Relaxed structures: P63/mmc Ti(0001) on Fm-3m HfO2(110)

10 cells of Ti(0001) on 4 of HfO2(110), with [1-100] along [001]; the film is strained by −0.7% and −2.7% in the plane and +1.1% along its normal. The learned potential PET-MAD placed the film on the substrate, for up to three pairs of terminations. DFT then relaxed up to 6 Å on each side of the interface, with the rest of the substrate held and the rest of the film rigid, and the same atoms of each slab alone.

The strained slab of P63/mmc Ti(0001) alone (Ti50), relaxed in r2SCAN+rVV10:
50
Lattice="0 5.0379 0 -14.2494 0 0 0 0 22.4" pbc="T T F"
Ti -12.466 1.835 6.628
Ti -9.616 1.833 6.635
Ti -6.766 1.834 6.629
Ti -3.916 1.835 6.628
Ti -1.066 1.834 6.633
Ti -13.891 4.354 6.632
Ti -11.041 4.354 6.631
Ti -8.191 4.354 6.628
Ti -5.342 4.354 6.635
Ti -2.492 4.354 6.63
Ti -12.466 0.2 8.811
Ti -9.616 0.196 8.813
Ti -6.768 0.2 8.812
Ti -3.915 0.2 8.812
Ti -1.066 0.197 8.812
Ti -13.89 2.717 8.812
Ti -11.042 2.718 8.812
Ti -8.189 2.719 8.811
Ti -5.34 2.716 8.812
Ti -2.493 2.719 8.811
Ti -12.466 1.822 11.2
Ti -9.616 1.822 11.2
Ti -6.766 1.822 11.2
Ti -3.916 1.822 11.2
Ti -1.066 1.822 11.2
Ti -13.891 4.34 11.2
Ti -11.041 4.34 11.2
Ti -8.191 4.34 11.2
Ti -5.341 4.34 11.2
Ti -2.491 4.34 11.2
Ti -12.466 0.189 13.584
Ti -9.617 0.189 13.584
Ti -6.767 0.189 13.584
Ti -3.917 0.189 13.584
Ti -1.067 0.189 13.584
Ti -13.891 2.708 13.584
Ti -11.042 2.708 13.584
Ti -8.192 2.708 13.584
Ti -5.342 2.708 13.584
Ti -2.492 2.708 13.584
Ti -12.474 1.834 15.777
Ti -9.624 1.834 15.777
Ti -6.774 1.834 15.777
Ti -3.924 1.834 15.777
Ti -1.074 1.834 15.777
Ti -13.899 4.353 15.777
Ti -11.049 4.353 15.777
Ti -8.199 4.353 15.777
Ti -5.349 4.353 15.777
Ti -2.499 4.353 15.777
